Relaxed structures: P4/nmm InBi(001) on Fm-3m Cu(100)

1 cell of InBi(001) on 4 of Cu(100), with [010] along [011]; the film is strained by +3.7% and +3.7% in the plane and −7.9% along its normal. The learned potential PET-MAD placed the film on the substrate, for up to three pairs of terminations. DFT then relaxed up to 6 Å on each side of the interface, with the rest of the substrate held and the rest of the film rigid, and the same atoms of each slab alone.

The interface (6 Bi, 28 Cu and 6 In atoms), relaxed in r2SCAN+rVV10:
40
Lattice="5.0479 0 0 0 5.0479 0 0 0 40.32" pbc="T T F"
Cu 0 2.523 7.37
Cu 2.524 2.523 7.37
Cu 0 5.047 7.37
Cu 2.524 5.047 7.37
Cu 1.261 1.261 9.088
Cu 3.785 1.261 9.088
Cu 1.261 3.784 9.088
Cu 3.785 3.784 9.088
Cu 0.001 0.001 10.865
Cu 2.525 0.001 10.865
Cu 0.001 2.525 10.865
Cu 2.525 2.525 10.865
Cu 1.262 1.262 12.619
Cu 3.786 1.262 12.619
Cu 1.262 3.786 12.619
Cu 3.786 3.786 12.619
Cu 0.003 0.002 14.386
Cu 2.522 0.002 14.386
Cu 0.003 2.521 14.386
Cu 2.522 2.521 14.386
Cu 1.262 1.261 16.189
Cu 3.787 1.26 16.161
Cu 1.263 3.785 16.161
Cu 3.787 3.785 16.155
Cu 0.015 0.015 17.922
Cu 2.51 0.01 17.921
Cu 0.016 2.51 17.921
Cu 2.511 2.505 17.922
Bi 3.788 3.78 20.023
In 3.795 1.254 21.832
In 1.265 3.771 21.832
Bi 1.272 1.246 23.555
Bi 3.796 3.772 24.84
In 1.271 3.772 26.647
In 3.793 1.246 26.653
Bi 1.271 1.249 28.464
Bi 3.796 3.772 29.65
In 3.805 1.25 31.462
In 1.274 3.778 31.459
Bi 1.279 1.255 33.162

The strained slab of P4/nmm InBi(001) alone (6 Bi and 6 In atoms), relaxed in r2SCAN+rVV10:
12
Lattice="5.0479 0 0 0 5.0479 0 0 0 26.88" pbc="T T F"
Bi 3.806 3.758 6.864
In 3.805 1.234 8.605
In 1.283 3.757 8.605
Bi 1.28 1.233 10.485
Bi 3.801 3.757 11.627
In 3.798 1.232 13.439
In 1.276 3.757 13.434
Bi 1.276 1.234 15.251
Bi 3.801 3.757 16.436
In 3.81 1.235 18.249
In 1.279 3.763 18.246
Bi 1.284 1.24 19.948
